Relaxed structures: Fm-3m LiI(111) on P21/c CaTiSiO5(100)

4 cells of LiI(111) on 1 of CaTiSiO5(100), with [11-2] along [001]; the film is strained by +3.1% and −4.1% in the plane and +0.5% along its normal. The learned potential PET-MAD placed the film on the substrate, for up to three pairs of terminations. DFT then relaxed up to 6 Å on each side of the interface, with the rest of the substrate held and the rest of the film rigid, and the same atoms of each slab alone.

The interface (16 Ca, 24 I, 24 Li, 80 O, 16 Si and 16 Ti atoms), relaxed in r2SCAN+rVV10:
176
Lattice="7.0119 0 0 0 8.7017 0 0 0 57.6" pbc="T T F"
O 0.198 1.559 7.051
O 3.708 2.79 7.051
O 5.873 4.604 7.488
O 2.366 8.45 7.49
O 1.165 5.968 7.591
O 4.672 7.085 7.591
Ca 4.821 0.829 7.766
Ca 1.313 3.523 7.766
Si 1.027 0.584 8.001
Si 4.535 3.767 8.001
Ti 6.33 6.336 8.103
Ti 2.823 6.716 8.103
O 3.45 4.867 8.599
O 6.955 8.186 8.603
O 1.668 1.575 9.159
O 5.175 2.78 9.162
O 6.137 5.946 9.897
O 2.632 7.106 9.897
O 4.487 0.313 10.322
O 0.981 4.038 10.321
Ti 1.521 2.189 10.949
Ti 5.027 2.162 10.95
O 6.761 1.561 11.035
O 3.255 2.789 11.033
Si 6.801 4.906 11.009
Ca 3.282 5.022 11.001
Ca 6.786 8.029 11.001
Si 3.295 8.146 11.009
O 2.074 0.327 11.609
O 5.58 4.024 11.611
O 0.412 5.953 12.086
O 3.918 7.1 12.086
O 4.795 1.602 12.877
O 1.289 2.749 12.877
O 3.149 4.681 13.362
O 6.655 8.371 13.362
Si 5.455 0.595 13.982
Ca 1.965 0.704 13.977
Ca 5.471 3.647 13.977
Si 1.949 3.756 13.982
O 5.459 5.907 13.975
Ti 0.205 6.531 13.978
Ti 3.711 6.522 13.978
O 1.953 7.146 13.975
O 0.751 4.685 14.601
O 4.257 8.368 14.601
O 6.109 1.603 15.091
O 2.603 2.748 15.091
O 3.489 5.954 15.866
O 6.995 7.099 15.866
O 1.835 0.334 16.356
O 5.341 4.017 16.356
O 4.139 1.556 16.982
Ti 2.381 2.18 16.979
Ti 5.887 2.171 16.979
O 0.633 2.795 16.982
Si 4.143 4.946 16.974
Ca 0.621 5.055 16.979
Ca 4.127 7.998 16.979
Si 0.637 8.107 16.974
O 6.449 0.331 17.595
O 2.943 4.02 17.595
O 4.803 5.953 18.08
O 1.297 7.1 18.08
O 2.174 1.602 18.871
O 5.68 2.749 18.871
O 0.528 4.681 19.356
O 4.035 8.371 19.356
Si 2.835 0.595 19.977
Ca 6.356 0.704 19.972
Ca 2.85 3.647 19.972
Si 6.34 3.756 19.977
O 2.838 5.907 19.969
Ti 1.09 6.522 19.972
Ti 4.596 6.531 19.972
O 6.344 7.146 19.969
O 5.142 4.685 20.595
O 1.636 8.368 20.595
O 3.488 1.603 21.085
O 6.994 2.748 21.085
O 0.868 5.954 21.86
O 4.374 7.099 21.86
O 6.226 0.334 22.35
O 2.72 4.017 22.35
O 1.519 1.556 22.976
Ti 3.267 2.171 22.973
Ti 6.772 2.18 22.973
O 5.025 2.795 22.976
Si 1.522 4.946 22.968
Ca 5.012 5.055 22.973
Ca 1.506 7.998 22.973
Si 5.028 8.107 22.968
O 3.828 0.331 23.589
O 0.322 4.02 23.589
O 2.182 5.953 24.074
O 5.688 7.1 24.074
O 6.535 1.596 24.87
O 3.055 2.737 24.874
O 4.896 4.687 25.326
O 1.398 8.375 25.35
Si 0.179 0.562 25.948
Ca 3.745 0.69 25.926
Ca 0.207 3.676 25.945
Si 3.678 3.804 25.937
O 3.719 7.16 25.924
O 0.21 5.921 25.958
Ti 1.96 6.506 26.003
Ti 5.449 6.535 26.006
O 2.473 4.666 26.598
O 6.01 8.382 26.645
O 0.828 1.612 27.051
O 4.358 2.801 27.07
O 5.246 5.906 27.799
O 1.837 7.095 27.83
O 3.514 0.544 28.279
O 6.994 3.832 28.301
Ti 4.111 2.332 28.832
Ti 0.616 2.021 28.852
Si 5.929 4.922 28.928
Si 2.458 8.155 28.918
Ca 5.885 7.909 29.174
O 5.807 1.608 29.282
O 2.304 2.799 29.262
Ca 2.042 5.203 29.339
O 1.116 0.278 29.415
O 4.646 4.08 29.577
O 6.817 5.893 29.83
O 3.293 7.257 29.948
Li 4.49 3.763 31.461
Li 3.789 7.632 31.668
I 3.17 1.427 32.323
I 6.776 3.336 32.547
I 6.486 7.796 32.544
I 2.917 5.439 32.777
Li 5.454 1.265 34.067
Li 5.518 5.57 34.153
Li 1.871 3.268 34.421
Li 1.689 7.673 34.486
I 0.692 1.17 36.021
I 4.222 3.332 36.028
I 4.168 7.72 35.992
I 0.653 5.525 36.081
Li 3.019 1.176 37.755
Li 6.525 3.351 37.755
Li 3.019 5.526 37.755
Li 6.525 7.702 37.755
I 5.356 1.176 39.487
I 1.85 3.351 39.487
I 5.356 5.526 39.487
I 1.85 7.702 39.487
Li 0.681 1.176 41.219
Li 4.187 3.351 41.219
Li 0.681 5.526 41.219
Li 4.187 7.702 41.219
I 3.019 1.176 42.951
I 6.525 3.351 42.951
I 3.019 5.526 42.951
I 6.525 7.702 42.951
Li 5.356 1.176 44.683
Li 1.85 3.351 44.683
Li 5.356 5.526 44.683
Li 1.85 7.702 44.683
I 0.678 1.169 46.413
I 4.195 3.346 46.35
I 0.678 5.519 46.413
I 4.195 7.697 46.35
Li 3.11 1.174 47.965
Li 3.11 5.525 47.965
Li 6.397 3.358 48.267
Li 6.397 7.709 48.267
I 5.234 1.176 49.819
I 5.234 5.527 49.819
I 1.908 3.346 49.861
I 1.908 7.697 49.861
Li 0.664 1.171 50.633
Li 0.664 5.522 50.633

The strained slab of Fm-3m LiI(111) alone (24 I and 24 Li atoms), relaxed in r2SCAN+rVV10:
48
Lattice="7.0119 0 0 0 8.7017 0 0 0 32" pbc="T T F"
Li 4.216 3.367 6.589
Li 4.22 7.716 6.578
I 2.975 1.185 7.367
I 6.658 3.371 7.407
I 2.977 5.543 7.364
I 6.663 7.721 7.404
Li 5.502 1.199 8.958
Li 5.506 5.557 8.959
Li 1.774 3.37 9.261
Li 1.778 7.724 9.258
I 4.197 3.362 10.817
I 4.198 7.713 10.819
I 0.69 1.19 10.88
I 0.691 5.541 10.88
Li 3.031 1.195 12.544
Li 6.537 3.37 12.544
Li 3.031 5.545 12.544
Li 6.537 7.721 12.544
I 5.368 1.195 14.276
I 1.862 3.37 14.276
I 5.368 5.545 14.276
I 1.862 7.721 14.276
Li 0.693 1.195 16.008
Li 4.199 3.37 16.008
Li 0.693 5.545 16.008
Li 4.199 7.721 16.008
I 3.031 1.195 17.74
I 6.537 3.37 17.74
I 3.031 5.545 17.74
I 6.537 7.721 17.74
Li 5.368 1.195 19.472
Li 1.862 3.37 19.472
Li 5.368 5.545 19.472
Li 1.862 7.721 19.472
I 4.207 3.365 21.139
I 4.207 7.716 21.139
I 0.69 1.188 21.202
I 0.69 5.538 21.202
Li 3.122 1.193 22.754
Li 3.122 5.544 22.754
Li 6.409 3.377 23.056
Li 6.409 7.728 23.056
I 5.246 1.195 24.608
I 1.92 3.366 24.65
I 5.246 5.546 24.608
I 1.92 7.716 24.65
Li 0.676 1.19 25.422
Li 0.676 5.541 25.422

The interface (16 Ca, 24 I, 24 Li, 80 O, 16 Si and 16 Ti atoms), relaxed in r2SCAN+rVV10:
176
Lattice="7.0119 0 0 0 8.7017 0 0 0 57.6" pbc="T T F"
O 5.903 5.907 7.047
O 2.403 7.143 7.044
O 4.569 0.252 7.487
O 1.061 4.1 7.487
O 6.87 1.618 7.591
O 3.364 2.733 7.591
Ca 3.505 5.179 7.762
Ca 7.008 7.874 7.763
Si 6.732 4.934 7.997
Si 3.228 8.118 7.996
Ti 5.02 1.986 8.104
Ti 1.514 2.365 8.103
O 2.146 0.518 8.596
O 5.651 3.833 8.6
O 0.361 5.928 9.154
O 3.869 7.129 9.157
O 4.829 1.597 9.898
O 1.324 2.753 9.898
O 3.18 4.66 10.322
O 6.685 8.393 10.321
Ti 0.22 6.543 10.944
Ti 3.726 6.509 10.945
Si 5.491 0.556 11.011
Ca 1.98 0.671 10.998
Ca 5.484 3.678 10.997
Si 1.985 3.796 11.011
O 5.454 5.911 11.027
O 1.948 7.141 11.025
O 0.764 4.679 11.608
O 4.27 8.374 11.611
O 6.109 1.603 12.091
O 2.603 2.748 12.091
O 3.489 5.954 12.867
O 6.995 7.099 12.867
O 1.835 0.334 13.357
O 5.341 4.017 13.357
O 4.139 1.556 13.983
Ti 2.381 2.18 13.98
Ti 5.887 2.171 13.98
O 0.633 2.795 13.983
Si 4.143 4.946 13.975
Ca 0.621 5.055 13.98
Ca 4.127 7.998 13.98
Si 0.637 8.107 13.975
O 6.449 0.331 14.595
O 2.943 4.02 14.595
O 4.803 5.953 15.081
O 1.297 7.1 15.081
O 2.174 1.602 15.872
O 5.68 2.749 15.872
O 0.528 4.681 16.357
O 4.035 8.371 16.357
Si 2.835 0.595 16.977
Ca 6.356 0.704 16.973
Ca 2.85 3.647 16.973
Si 6.34 3.756 16.977
O 2.838 5.907 16.97
Ti 1.09 6.522 16.973
Ti 4.596 6.531 16.973
O 6.344 7.146 16.97
O 5.142 4.685 17.596
O 1.636 8.368 17.596
O 3.488 1.603 18.085
O 6.994 2.748 18.085
O 0.868 5.954 18.861
O 4.374 7.099 18.861
O 6.226 0.334 19.351
O 2.72 4.017 19.351
O 1.519 1.556 19.977
Ti 3.267 2.171 19.974
Ti 6.772 2.18 19.974
O 5.025 2.795 19.977
Si 1.522 4.946 19.969
Ca 5.012 5.055 19.974
Ca 1.506 7.998 19.974
Si 5.028 8.107 19.969
O 3.828 0.331 20.589
O 0.322 4.02 20.589
O 2.182 5.953 21.075
O 5.688 7.1 21.075
O 6.566 1.602 21.866
O 3.06 2.749 21.866
O 4.92 4.681 22.351
O 1.414 8.371 22.351
Si 0.214 0.595 22.971
Ca 3.736 0.704 22.966
Ca 0.23 3.647 22.966
Si 3.72 3.756 22.971
O 0.217 5.907 22.964
Ti 1.975 6.531 22.967
Ti 5.481 6.522 22.967
O 3.723 7.146 22.964
O 2.521 4.685 23.59
O 6.027 8.368 23.59
O 0.868 1.603 24.079
O 4.374 2.748 24.079
O 5.229 5.948 24.863
O 1.751 7.088 24.867
O 3.587 0.338 25.322
O 0.089 4.025 25.348
O 2.406 2.81 25.928
Si 5.881 4.914 25.944
Ca 2.43 5.042 25.925
Ca 5.902 8.029 25.946
Si 2.368 8.156 25.932
O 5.909 1.572 25.963
Ti 0.646 2.154 26.005
Ti 4.135 2.187 26.007
O 1.161 0.313 26.593
O 4.698 4.035 26.641
O 6.527 5.965 27.048
O 3.048 7.154 27.067
O 3.933 1.557 27.801
O 0.526 2.744 27.833
O 2.201 4.898 28.277
O 5.682 8.186 28.303
Ti 6.316 6.373 28.849
Ti 2.799 6.686 28.829
Si 4.615 0.574 28.93
Si 1.146 3.807 28.918
Ca 4.571 3.561 29.175
Ca 0.727 0.856 29.347
O 4.494 5.962 29.28
O 0.992 7.151 29.261
O 6.816 4.631 29.413
O 3.333 8.433 29.577
O 5.503 1.544 29.833
O 1.983 2.913 29.95
Li 3.173 8.117 31.463
Li 2.476 3.294 31.669
I 1.849 5.787 32.333
I 5.171 3.461 32.544
I 5.457 7.701 32.556
I 1.603 1.099 32.777
Li 4.134 5.628 34.077
Li 4.207 1.234 34.151
Li 0.553 7.645 34.43
Li 0.378 3.353 34.483
I 2.855 3.394 35.993
I 6.389 5.545 36.027
I 2.908 7.708 36.033
I 6.352 1.202 36.083
Li 1.705 1.202 37.758
Li 5.211 3.377 37.758
Li 1.705 5.552 37.758
Li 5.211 7.728 37.758
I 4.042 1.202 39.49
I 0.536 3.377 39.49
I 4.042 5.552 39.49
I 0.536 7.728 39.49
Li 6.38 1.202 41.222
Li 2.874 3.377 41.222
Li 6.38 5.552 41.222
Li 2.874 7.728 41.222
I 1.705 1.202 42.954
I 5.211 3.377 42.954
I 1.705 5.552 42.954
I 5.211 7.728 42.954
Li 4.042 1.202 44.686
Li 0.536 3.377 44.686
Li 4.042 5.552 44.686
Li 0.536 7.728 44.686
I 6.376 1.194 46.416
I 2.881 3.372 46.353
I 6.376 5.545 46.416
I 2.881 7.723 46.353
Li 1.796 1.2 47.968
Li 1.796 5.551 47.968
Li 5.083 3.384 48.271
Li 5.083 7.735 48.271
I 3.92 1.202 49.822
I 3.92 5.553 49.822
I 0.595 3.372 49.864
I 0.595 7.723 49.864
Li 6.362 1.197 50.636
Li 6.362 5.548 50.636

The interface (16 Ca, 24 I, 24 Li, 80 O, 16 Si and 16 Ti atoms), relaxed in r2SCAN+rVV10:
176
Lattice="7.0119 0 0 0 8.7017 0 0 0 60.48" pbc="T T F"
O 5.903 5.907 7.277
O 2.403 7.143 7.274
O 4.569 0.252 7.716
O 1.061 4.1 7.717
O 6.87 1.618 7.821
O 3.364 2.733 7.821
Ca 3.505 5.179 7.992
Ca 7.008 7.874 7.993
Si 6.732 4.934 8.227
Si 3.228 8.118 8.226
Ti 5.02 1.986 8.333
Ti 1.514 2.365 8.333
O 2.146 0.518 8.826
O 5.651 3.833 8.83
O 0.361 5.928 9.384
O 3.869 7.129 9.386
O 4.829 1.597 10.128
O 1.324 2.753 10.128
O 3.18 4.66 10.552
O 6.685 8.393 10.551
Si 5.491 0.556 11.241
Ca 1.98 0.671 11.228
Ca 5.484 3.678 11.227
Si 1.985 3.796 11.24
Ti 0.22 6.543 11.174
Ti 3.726 6.509 11.175
O 5.454 5.911 11.257
O 1.948 7.141 11.255
O 0.764 4.679 11.838
O 4.27 8.374 11.841
O 6.109 1.603 12.321
O 2.603 2.748 12.321
O 3.489 5.954 13.097
O 6.995 7.099 13.097
O 1.835 0.334 13.587
O 5.341 4.017 13.587
O 4.139 1.556 14.213
Ti 2.381 2.18 14.21
Ti 5.887 2.171 14.21
O 0.633 2.795 14.213
Si 4.143 4.946 14.205
Ca 0.621 5.055 14.21
Ca 4.127 7.998 14.21
Si 0.637 8.107 14.205
O 6.449 0.331 14.825
O 2.943 4.02 14.825
O 4.803 5.953 15.311
O 1.297 7.1 15.311
O 2.174 1.602 16.101
O 5.68 2.749 16.101
O 0.528 4.681 16.587
O 4.035 8.371 16.587
Si 2.835 0.595 17.207
Ca 6.356 0.704 17.202
Ca 2.85 3.647 17.202
Si 6.34 3.756 17.207
O 2.838 5.907 17.2
Ti 1.09 6.522 17.203
Ti 4.596 6.531 17.203
O 6.344 7.146 17.2
O 5.142 4.685 17.825
O 1.636 8.368 17.825
O 3.488 1.603 18.315
O 6.994 2.748 18.315
O 0.868 5.954 19.091
O 4.374 7.099 19.091
O 6.226 0.334 19.581
O 2.72 4.017 19.581
O 1.519 1.556 20.207
Ti 3.267 2.171 20.204
Ti 6.772 2.18 20.204
O 5.025 2.795 20.207
Si 1.522 4.946 20.199
Ca 5.012 5.055 20.204
Ca 1.506 7.998 20.204
Si 5.028 8.107 20.199
O 3.828 0.331 20.819
O 0.322 4.02 20.819
O 2.182 5.953 21.305
O 5.688 7.1 21.305
O 6.566 1.602 22.096
O 3.06 2.749 22.096
O 4.92 4.681 22.581
O 1.414 8.371 22.581
Si 0.214 0.595 23.201
Ca 3.736 0.704 23.196
Ca 0.23 3.647 23.196
Si 3.72 3.756 23.201
O 0.217 5.907 23.194
Ti 1.975 6.531 23.197
Ti 5.481 6.522 23.197
O 3.723 7.146 23.194
O 2.521 4.685 23.82
O 6.027 8.368 23.82
O 0.868 1.603 24.309
O 4.374 2.748 24.309
O 5.252 5.961 25.097
O 1.726 7.091 25.09
O 3.588 0.328 25.557
O 0.086 4.033 25.594
O 5.911 1.55 26.155
Ti 0.631 2.159 26.228
Ti 4.147 2.201 26.223
O 2.401 2.785 26.168
Si 5.87 4.921 26.189
Ca 2.386 5.016 26.168
Ca 5.881 8.019 26.199
Si 2.374 8.137 26.155
O 4.669 4.04 26.844
O 1.19 0.301 26.863
O 3.057 7.087 27.249
O 6.49 5.96 27.321
O 3.999 1.587 28.023
O 0.467 2.732 28.042
O 2.229 4.805 28.57
O 5.755 8.248 28.621
Ti 2.83 6.679 29.036
Ti 6.327 6.331 29.142
Si 4.598 0.58 29.172
Si 1.117 3.733 29.181
Ca 0.979 0.748 29.354
Ca 4.269 3.564 29.478
O 1.041 7.053 29.495
O 4.492 5.962 29.55
O 6.821 4.61 29.686
O 3.267 8.431 29.656
O 5.254 1.568 30.245
O 1.917 2.758 30.159
Li 5.145 1.397 32.027
I 6.234 7.666 32.376
I 4.874 3.945 32.727
Li 4.276 6.257 34.089
Li 6.954 3.721 34.652
Li 0.145 8.045 34.871
I 2.667 7.948 35.704
I 6.006 1.506 36.037
I 2.46 3.679 35.96
I 6.04 5.871 36.2
Li 1.549 5.843 37.54
Li 1.285 1.734 37.712
Li 4.716 3.663 37.778
Li 4.764 8.125 37.818
I 3.634 1.552 39.471
I 0.128 3.727 39.471
I 3.634 5.902 39.471
I 0.128 8.078 39.471
Li 5.971 1.552 41.203
Li 2.465 3.727 41.203
Li 5.971 5.902 41.203
Li 2.465 8.078 41.203
I 1.297 1.552 42.935
I 4.803 3.727 42.935
I 1.297 5.902 42.935
I 4.803 8.078 42.935
Li 3.634 1.552 44.667
Li 0.128 3.727 44.667
Li 3.634 5.902 44.667
Li 0.128 8.078 44.667
I 5.971 1.552 46.399
I 2.465 3.727 46.399
I 5.971 5.902 46.399
I 2.465 8.078 46.399
Li 1.387 1.564 48.067
Li 1.387 5.915 48.067
Li 4.684 3.746 48.215
Li 4.684 8.097 48.215
I 0.12 3.731 49.672
I 0.12 8.082 49.672
I 3.618 1.547 49.989
I 3.618 5.898 49.989
Li 6.151 1.558 51.158
Li 6.151 5.908 51.158
Li 1.752 3.754 51.978
Li 1.752 8.105 51.978
I 0.794 1.574 53.282
I 0.794 5.925 53.282

The strained slab of Fm-3m LiI(111) alone (24 I and 24 Li atoms), relaxed in r2SCAN+rVV10:
48
Lattice="7.0119 0 0 0 8.7017 0 0 0 34.56" pbc="T T F"
I 5.278 3.741 6.942
I 5.317 8.091 6.929
Li 4.348 1.555 8.244
Li 4.346 5.931 8.244
Li 6.954 3.728 9.049
Li 6.962 8.079 9.057
I 2.474 3.718 10.241
I 2.481 8.068 10.225
I 5.978 1.549 10.546
I 5.977 5.901 10.545
Li 1.42 1.571 11.994
Li 1.416 5.911 12.006
Li 4.72 3.736 12.162
Li 4.72 8.083 12.16
I 3.631 1.544 13.821
I 0.125 3.719 13.821
I 3.631 5.894 13.821
I 0.125 8.07 13.821
Li 5.968 1.544 15.553
Li 2.462 3.719 15.553
Li 5.968 5.894 15.553
Li 2.462 8.07 15.553
I 1.294 1.544 17.285
I 4.8 3.719 17.285
I 1.294 5.894 17.285
I 4.8 8.07 17.285
Li 3.631 1.544 19.016
Li 0.125 3.719 19.016
Li 3.631 5.894 19.016
Li 0.125 8.07 19.016
I 5.968 1.544 20.748
I 2.462 3.719 20.748
I 5.968 5.894 20.748
I 2.462 8.07 20.748
Li 1.384 1.556 22.416
Li 1.384 5.907 22.416
Li 4.681 3.738 22.565
Li 4.681 8.088 22.565
I 0.117 3.723 24.021
I 0.117 8.074 24.021
I 3.615 1.539 24.338
I 3.615 5.89 24.338
Li 6.148 1.549 25.508
Li 6.148 5.9 25.508
Li 1.749 3.746 26.327
Li 1.749 8.097 26.327
I 0.791 1.566 27.631
I 0.791 5.917 27.631
